Relaxed structures: amorphous B65Mg27Al8 oxide

A learned potential made each cell by melting and quenching, and DFT then relaxed it at 0 K.

A cell of the glass, with its volume free (Al3B27Mg11O56), relaxed in r2SCAN+rVV10:
97
Lattice="10.2353 0 0 0 10.2353 0 0 0 10.2353" pbc="T T T"
O 9.417 6.796 0.014
Mg 0.654 5.007 0.217
B 10.063 8.109 0.306
Mg 5.997 1.274 0.402
Mg 7.571 6.004 0.416
O 1.427 1.532 0.546
B 8.305 3.492 0.513
O 6.064 7.198 0.484
B 8.292 9.908 0.608
Al 2.601 0.275 0.869
O 7.802 2.241 0.948
O 9.529 3.912 1.011
O 4.269 0.837 1.284
Mg 4.707 8.227 1.545
O 2.713 8.598 1.484
O 1.744 6.326 1.583
B 1.664 7.777 1.562
O 0.36 8.296 1.661
O 8.613 0.154 1.872
B 8.024 1.488 2.194
O 7.057 5.873 2.554
B 4.093 0.733 2.686
O 6.654 1.314 2.685
O 2.602 0.661 2.825
B 2.011 5.673 2.805
Mg 9.923 4.117 2.874
O 1.758 4.358 2.982
O 9.411 5.992 3.029
O 8.918 2.147 3.139
B 8.23 6.528 3.097
O 4.761 9.645 3.068
Mg 9.497 9.094 3.226
O 4.827 6.544 3.255
B 5.896 2.179 3.422
O 4.529 1.892 3.477
B 6.074 5.959 3.526
O 7.924 7.849 3.477
O 2.547 6.454 3.806
B 1.787 0.773 3.941
O 6.408 3.264 4.015
O 0.893 9.949 4.102
Mg 3.024 3.198 4.222
B 3.815 6.515 4.277
B 4.92 9.378 4.405
B 9.038 2.338 4.476
O 9.44 3.631 4.732
O 8.05 9.766 4.717
O 1.761 1.819 4.78
O 6.375 5.515 4.777
B 7.386 8.45 4.77
O 5.912 8.59 4.897
B 5.926 4.116 5.077
O 4.412 4.216 5.142
O 0.088 8.104 5.12
O 3.96 9.91 5.215
B 0.752 9.252 5.349
O 9.049 1.476 5.531
O 4.059 6.568 5.613
B 8.3 0.286 5.851
B 9.867 4.244 5.922
O 7.707 7.621 5.88
O 9.676 5.528 6.052
Al 9.344 7.165 6.223
O 6.432 3.629 6.342
B 3.934 5.154 6.252
B 4.093 0.021 6.543
O 1.103 9.832 6.5
Mg 0.652 1.571 6.557
Mg 5.885 7.024 6.551
O 2.685 4.757 6.686
O 4.246 1.381 6.8
O 0.33 3.491 6.809
O 8.066 0.025 7.1
O 5.002 5.223 7.309
B 5.606 3.963 7.365
O 4.107 9.317 7.502
Al 1.451 4.424 7.826
O 9.506 7.634 7.891
B 4.822 1.743 8.006
O 5.201 3.026 8.289
O 6.438 7.674 8.38
O 0.795 1.353 8.485
Mg 7.952 8.955 8.458
Mg 1.21 9.647 8.457
O 0.724 5.78 8.635
B 0.051 6.981 8.877
B 4.139 9.743 8.91
O 4.992 0.802 8.967
O 1.542 3.472 9.346
O 2.849 10.045 9.403
B 1.239 2.095 9.544
B 5.767 7.845 9.547
O 0.923 7.995 9.561
O 4.728 8.735 9.758
O 7.537 4.247 9.964
O 9.241 9.205 10.122
O 7.138 10.018 10.198

A cell of the glass, with its volume free (Al4B28Mg12O60), relaxed in r2SCAN+rVV10:
104
Lattice="10.3788 0 0 0 10.3788 0 0 0 10.3788" pbc="T T T"
O 3.872 8.105 0.306
O 5.806 1.023 0.435
Mg 3.596 4.595 0.372
B 6.749 0.011 0.451
Mg 0.96 2.403 0.501
B 9.478 7.89 0.622
O 2.463 6.288 0.91
O 3.587 0.997 0.979
B 6.6 4.992 1.044
O 8.215 7.696 1.133
O 10.311 8.843 1.06
B 3.307 7.273 1.234
B 9.689 4.146 1.28
O 5.286 4.777 1.264
O 1.308 0.658 1.387
B 4.871 1.056 1.438
O 2.337 3.527 1.429
O 6.525 9.393 1.352
B 2.567 0.278 1.623
O 9.521 2.858 1.703
B 7.349 8.427 1.878
O 9.543 5.244 2.044
O 7.421 2.042 2.433
O 7.2 5.178 2.358
O 2.812 9.616 2.45
B 8.785 1.915 2.456
O 3.767 7.465 2.561
O 5.088 1.166 2.771
B 2.454 3.684 2.759
B 8.45 5.584 2.801
Mg 0.245 9.837 2.752
O 9.442 0.953 3.104
B 3.644 8.7 3.134
O 7.212 8.182 3.205
Mg 5.496 4.586 3.318
O 3.708 3.712 3.408
B 6.548 1.521 3.459
O 1.348 3.662 3.573
O 9.53 8.428 3.949
O 8.551 6.258 3.959
Al 4.111 2.111 4.14
B 8.293 7.657 4.124
O 2.329 1.611 4.24
O 5.921 2.705 4.163
O 6.967 0.531 4.312
O 4.163 9.081 4.318
B 1.247 2.538 4.386
O 1.181 9.283 4.591
Mg 6.108 9.214 4.676
B 0.235 8.358 4.814
Mg 8.839 1.193 5.014
O 0.206 2.42 5.199
Mg 2.716 10.277 5.24
O 8.024 3.04 5.307
O 6.112 4.624 5.346
B 6.653 3.182 5.396
O 7.635 8.014 5.38
O 4.308 1.122 5.645
O 0.275 7.392 5.804
O 2.055 5.793 6.005
Mg 9.517 3.746 6.252
O 4.383 5.881 6.287
O 9.203 10.332 6.439
B 5.541 5.114 6.493
B 3.209 5.208 6.467
O 6.089 2.471 6.554
B 1.117 6.596 6.559
B 5.116 1.478 6.705
B 7.405 7.913 6.7
O 3.284 3.927 7.024
O 6.157 8.392 7.035
O 0.969 0.737 7.307
B 10.209 10.255 7.275
O 8.207 7.285 7.614
O 6.037 4.86 7.725
O 10.365 2.895 7.837
O 0.818 6.59 7.887
O 5 1.037 7.962
O 8.668 4.831 7.963
B 0.929 1.91 8.066
Al 9.804 7.607 8.248
B 5.526 7.988 8.249
O 10.276 9.272 8.286
B 3.327 3.956 8.443
O 4.294 8.577 8.392
Mg 6.052 2.84 8.535
Al 7.263 5.806 8.655
Al 9.228 3.586 9.006
O 1.816 2.052 9.085
O 2.589 4.877 9.075
O 6.108 7.125 9.077
Mg 3.541 1.165 9.223
O 4.219 3.221 9.214
O 7.907 2.379 9.262
B 3.541 8.762 9.529
O 2.595 9.726 9.513
B 8.53 1.22 9.711
Mg 1.139 5.872 9.836
O 9.857 1.237 9.902
O 9.84 7.075 9.938
O 7.827 0.059 10.021
Mg 0.704 10.006 10.003
O 7.318 4.987 10.28
O 10.247 4.205 10.374

A cell of the glass, with its volume free (Al3B27Mg11O56), relaxed in r2SCAN+rVV10:
97
Lattice="10.1002 0 0 0 10.1002 0 0 0 10.1002" pbc="T T T"
O 1.709 6.967 0.023
O 3.771 4.356 0.611
B 8.181 2.96 0.73
O 1.64 9.283 0.745
O 4.217 0.633 0.814
O 6.499 6.839 0.908
B 1.269 7.936 1.138
O 4.094 7.788 1.327
O 9.01 2.063 1.372
O 7.416 3.826 1.416
Al 7.706 5.545 1.439
O 9.95 7.867 1.399
Mg 5.926 1.122 1.487
B 3.714 3.643 1.69
Mg 2.518 0.716 1.796
O 2.611 2.795 2.076
B 3.325 7.28 2.343
O 1.975 7.392 2.34
B 8.755 1.202 2.388
Al 5.565 7.463 2.397
O 7.499 0.683 2.59
O 4.782 3.588 2.623
B 9.387 8.16 2.626
O 8.025 8.462 2.591
B 1.754 3.539 2.939
O 8.864 5.785 2.859
O 9.737 0.742 3.211
O 2.066 4.791 3.223
O 6.596 6.039 3.175
O 5.885 9.143 3.192
O 4.966 1.34 3.277
O 4.142 6.749 3.335
B 7.339 9.484 3.331
O 0.659 2.894 3.434
Mg 0.792 6.222 3.589
B 4.811 2.646 3.703
B 7.872 6.082 3.747
O 1.863 0.814 3.752
O 10.066 8.07 3.809
O 3.618 9.496 3.819
B 0.61 1.59 3.901
B 4.904 0.012 3.964
Mg 4.953 5.143 4.084
B 2.556 9.995 4.532
O 7.798 9.625 4.694
O 4.762 3.218 4.895
Mg 9.942 9.602 5.007
O 8.067 6.338 5.071
O 5.289 0.213 5.3
O 0.18 1.5 5.347
O 0.65 5.562 5.511
B 1.658 4.721 5.796
O 2.106 9.646 5.771
O 6.046 5.365 5.891
B 7.753 9.06 5.947
O 1.498 3.374 5.99
O 2.979 5.173 6.124
B 7.333 5.665 6.13
B 0.509 2.488 6.237
B 5.287 9.315 6.211
Mg 9.617 6.83 6.499
O 2.269 7.402 6.495
O 8.94 8.68 6.466
Mg 4.797 4.11 6.62
O 4.241 8.67 6.697
O 6.58 8.962 6.714
B 2.778 8.74 6.806
B 2.989 6.345 6.953
O 8.16 5.484 7.193
O 9.914 2.541 7.439
O 7.952 1.209 7.841
B 9.32 1.33 7.971
O 3.86 3.197 7.993
O 3.618 6.21 8.144
O 6.153 2.795 8.156
O 2.488 9.048 8.197
B 4.858 2.336 8.263
Mg 9.237 4.383 8.419
O 10.062 0.402 8.546
O 4.611 1.015 8.597
O 9.963 7.172 8.632
Mg 6.792 9.769 8.614
O 1.029 5.106 8.729
B 7.237 2.085 8.862
Mg 2.919 4.51 9.044
B 0.916 6.378 9.19
Al 1.466 10.019 9.211
O 7.827 7.944 9.342
O 8.252 3.044 9.426
B 8.822 6.999 9.413
Mg 3.658 7.801 9.426
O 5.577 8.396 9.394
O 2.418 1.335 9.629
B 3.74 0.983 9.702
O 6.841 1.218 9.912
B 6.562 7.678 9.906
O 8.689 5.794 10.045

A cell of the glass, with its volume free (Al3B27Mg11O56), relaxed in r2SCAN+rVV10:
97
Lattice="9.9343 0 0 0 9.9343 0 0 0 9.9343" pbc="T T T"
O 2.397 8.212 0.029
B 0.157 1.105 0.107
O 1.361 2.029 0.185
O 5.79 7.343 0.331
O 6.424 1.752 0.648
B 4.991 2.028 0.824
Mg 9.437 4.439 0.781
O 9.001 6.27 1.052
B 1.57 2.704 1.373
O 4.312 5.994 1.366
O 9.611 0.98 1.487
O 1.444 4.045 1.471
B 4.942 7.183 1.477
B 7.127 2.354 1.654
O 7.763 3.582 1.652
O 4.569 2.462 1.986
O 8.396 8.296 1.982
B 8.395 6.959 2.055
Mg 2.538 5.566 2.151
O 4.651 8.11 2.383
B 0.702 0.742 2.51
O 1.755 1.843 2.462
O 1.287 9.393 2.462
O 7.363 1.882 2.949
O 1.456 7.008 2.853
Mg 8.24 9.926 2.995
B 7.989 3.257 3.107
O 7.695 6.216 3.067
B 1.048 8.247 3.15
B 4.964 9.087 3.267
Mg 3.513 1.763 3.416
O 9.363 3.357 3.432
O 6.316 9.223 3.611
O 9.917 1.039 3.818
O 4.067 9.852 3.881
B 0.193 2.407 4.034
O 3.252 5.593 3.963
O 7.237 4.057 4.081
B 7.678 5.394 4.112
O 0.384 8.322 4.412
O 3.973 3.495 4.689
B 4.049 4.87 4.722
O 1.134 2.831 4.907
Mg 1.843 6.639 4.928
B 6.672 9.002 4.936
O 7.987 9.391 5.096
O 8.131 5.826 5.37
O 2.993 1.541 5.531
B 0.886 8.854 5.599
O 4.909 5.494 5.684
O 5.424 1.938 5.798
B 4.089 2.583 5.768
O 5.876 8.412 5.84
B 1.708 2.052 5.886
O 2.183 8.554 5.877
Mg 3.913 9.575 5.908
Mg 7.232 2.87 5.953
B 9.202 5.081 5.99
B 8.708 0.098 6.118
O 0.426 5.737 6.192
O 8.976 3.788 6.39
O 0.007 9.515 6.436
O 2.824 5.919 6.65
O 8.146 1.175 6.711
Mg 6.603 6.735 6.732
B 4.16 6.005 6.757
O 1.161 1.912 7.083
O 4.011 2.912 7.19
B 5.143 1.907 7.261
O 6.792 4.706 7.52
O 4.815 0.577 7.633
Al 1.452 5.576 7.725
O 4.86 6.561 7.791
Al 9.766 2.996 7.9
O 6.257 2.512 8.001
O 8.001 6.581 8.189
O 1.238 3.995 8.335
B 7.916 5.253 8.3
B 6.042 3.865 8.351
Mg 2.532 2.436 8.549
O 2.768 0.235 8.743
Mg 7.442 1.005 8.717
O 0.789 6.95 8.706
O 8.673 4.317 8.908
B 4.21 0.431 8.977
O 9.177 1.777 9.151
O 5.284 4.32 9.332
O 2.775 5.958 9.301
O 7.249 9.034 9.259
B 1.973 7.072 9.388
B 1.885 9.389 9.428
Al 4.576 5.925 9.48
Mg 8.974 7.792 9.598
O 0.555 9.683 9.556
O 4.207 1.751 9.661
B 6.034 8.665 9.697
O 4.891 9.384 9.73

A cell of the glass, with its volume free (Al4B28Mg12O60), relaxed in r2SCAN+rVV10:
104
Lattice="10.4477 0 0 0 10.4477 0 0 0 10.4477" pbc="T T T"
B 2.067 4.173 0.214
B 3.325 7.359 0.191
O 0.007 0.807 0.265
O 8.129 0.294 0.559
B 8.261 9.42 0.573
B 9.093 1.363 0.699
O 1.404 4.468 1.227
O 3.679 0.125 1.313
O 5.213 4.587 1.315
O 9.141 8.663 1.308
O 4.379 2.345 1.408
O 3.124 6.951 1.455
B 3.373 1.475 1.72
B 4.489 3.6 1.944
Mg 7.185 5.241 1.923
O 5.166 8.821 1.867
B 10.286 8.459 1.961
O 9.406 1.74 2.095
O 0.933 9.217 2.061
O 2.17 1.79 2.197
B 4.646 10.043 2.195
O 8.072 3.672 2.346
Mg 0.58 0.667 2.386
O 5.998 6.751 2.642
B 6.081 8.092 2.647
B 9.172 3.034 2.666
Mg 4.246 5.862 2.668
O 10.387 7.214 2.663
Mg 2.08 7.872 2.872
Mg 1.696 3.578 3.007
O 3.785 3.963 3.059
O 4.841 0.27 3.32
O 7.031 8.804 3.351
O 10.193 3.483 3.517
O 8.537 5.996 3.636
B 9.542 6.967 3.723
O 2.837 6.445 4.203
O 0.435 0.467 4.34
O 3.219 8.741 4.465
B 6.839 9.454 4.546
B 8.486 5.14 4.731
O 9.794 7.594 4.902
Al 4.294 10.244 4.924
O 1.977 3.831 4.963
O 7.627 4.136 4.976
O 2.753 0.778 5.089
B 3.2 7.532 5.065
O 7.784 10.205 5.153
B 1.404 0.545 5.259
Mg 3.546 2.662 5.423
O 5.709 9.153 5.358
Mg 0.114 3.722 5.476
Al 2.665 5.304 5.689
Mg 9.469 0.473 5.818
O 5.058 1.282 5.754
B 7.884 3.061 5.846
O 9.383 5.437 5.768
O 9.094 2.481 5.997
B 9.291 6.884 6.045
O 4.229 4.522 6.071
O 3.313 7.113 6.347
O 7.908 7.218 6.37
O 6.778 2.655 6.548
O 0.959 0.491 6.593
B 6.076 1.493 6.588
O 1.284 5.426 6.831
O 5.896 6.033 6.763
Mg 7.225 9.195 6.826
B 5.101 4.94 7.032
B 7.177 6.332 7.172
O 2.985 2.374 7.318
O 10.201 7.256 7.251
O 9.133 9.453 7.356
Al 2.382 0.743 7.601
B 0.867 6.391 7.626
O 6.368 0.582 7.654
Mg 4.293 8.022 7.803
B 10.028 8.635 7.836
O 3.443 9.807 7.857
O 7.82 5.643 8.118
O 6.225 8.254 8.247
O 5.054 4.38 8.292
Al 3.891 3.042 8.612
B 5.624 0.666 8.827
O 1.485 6.745 8.796
O 0.465 8.891 8.855
O 4.805 1.665 9.168
B 1.428 8.031 9.285
O 1.954 0.949 9.363
O 9.378 4.584 9.429
B 8.161 5.246 9.396
B 6.445 8.909 9.407
O 0.458 2.792 9.468
O 4.25 6.999 9.719
O 5.616 10.019 9.692
B 9.624 3.281 9.769
O 2.981 3.964 9.8
Mg 3.457 10.184 9.85
B 0.791 1.49 9.851
Mg 5.419 5.417 9.993
O 2.404 8.406 10.168
O 7.46 8.595 10.236
O 8.704 2.475 10.317
O 7.341 5.53 10.413

A cell of the glass, with its volume free (Al3B27Mg11O56), relaxed in r2SCAN+rVV10:
97
Lattice="10.245 0 0 0 10.245 0 0 0 10.245" pbc="T T T"
O 4.593 1.55 0
O 6.438 9.589 0.058
B 1.98 8.223 0.356
O 8.173 2.435 0.453
O 8.632 5.327 0.718
O 7.083 6.862 0.755
O 2.132 9.502 0.786
Mg 7.709 0.569 0.934
B 0.851 3.065 0.931
O 1.185 4.299 0.943
Mg 6.906 3.815 0.951
O 1.538 7.222 1.073
B 4.522 2.002 1.279
Mg 5.878 8.292 1.346
O 9.538 10.194 1.265
Mg 0.297 5.892 1.433
O 5.153 3.171 1.693
B 7.899 6.111 1.723
O 0.922 2.195 2.059
O 3.723 1.296 2.151
O 4.211 8.029 2.328
B 10.036 0.061 2.533
O 7.07 5.136 2.515
O 8.817 6.843 2.537
O 6.617 0.606 2.597
Mg 2.491 9.277 2.742
O 3.979 5.653 2.793
B 10.138 2.373 2.949
B 3.613 6.944 2.891
O 7.251 8.585 2.875
Al 4.504 4.068 3.108
O 0.661 9.634 3.221
O 9.414 1.272 3.296
O 9.815 3.64 3.413
B 8.337 7.811 3.37
B 7.015 9.9 3.397
B 3.503 1.612 3.473
O 0.786 5.712 3.509
B 6.657 5.231 3.834
O 2.538 7.332 3.759
O 3.578 2.866 3.967
B 0.411 4.504 4.072
O 3.188 0.504 4.234
O 5.844 4.239 4.307
B 1.458 6.678 4.291
O 7.015 6.351 4.525
O 8.909 8.154 4.546
O 7.353 10.009 4.747
Mg 8.818 1.231 5.226
O 0.943 4.239 5.273
O 1.084 6.967 5.548
B 6.38 7.046 5.546
B 8.115 8.885 5.463
B 3.493 0.556 5.636
O 5.09 6.762 5.811
O 0.23 1.981 5.875
Mg 5.5 3.036 5.922
O 4.656 1.197 5.978
O 7.271 1.997 6.112
B 0.911 3.121 6.068
O 7.029 8.122 6.109
O 8.87 9.699 6.436
Mg 6.236 0.127 6.544
B 0.085 7.064 6.475
O 2.653 10.201 6.492
O 9.333 6.14 6.638
B 4.182 6.265 6.705
O 3.992 4.928 6.871
O 1.756 3.139 7.146
O 7.239 5.313 7.25
O 0.161 8.121 7.336
Mg 1.375 1.201 7.404
O 3.494 7.22 7.438
B 9.846 9.36 7.404
B 8.362 6.064 7.607
Al 7.445 2.245 7.81
O 6.063 3.386 7.928
Al 2.74 4.29 8.009
O 5.301 9.515 8.147
B 6.607 4.586 8.246
Mg 3.394 9.479 8.187
O 0.052 0.024 8.296
B 2.552 6.927 8.441
O 7.101 0.69 8.482
O 8.862 2.982 8.476
O 1.965 5.749 8.572
O 8.426 6.593 8.858
O 2.639 0.999 8.961
B 6.224 9.985 9.029
O 3.405 3.281 9.224
O 2.413 8.063 9.225
B 3.507 1.957 9.418
O 6.713 4.992 9.553
B 9.154 2.638 9.747
B 7.723 6.033 9.953
O 0.265 2.37 10.061
Mg 0.778 0.353 10.163
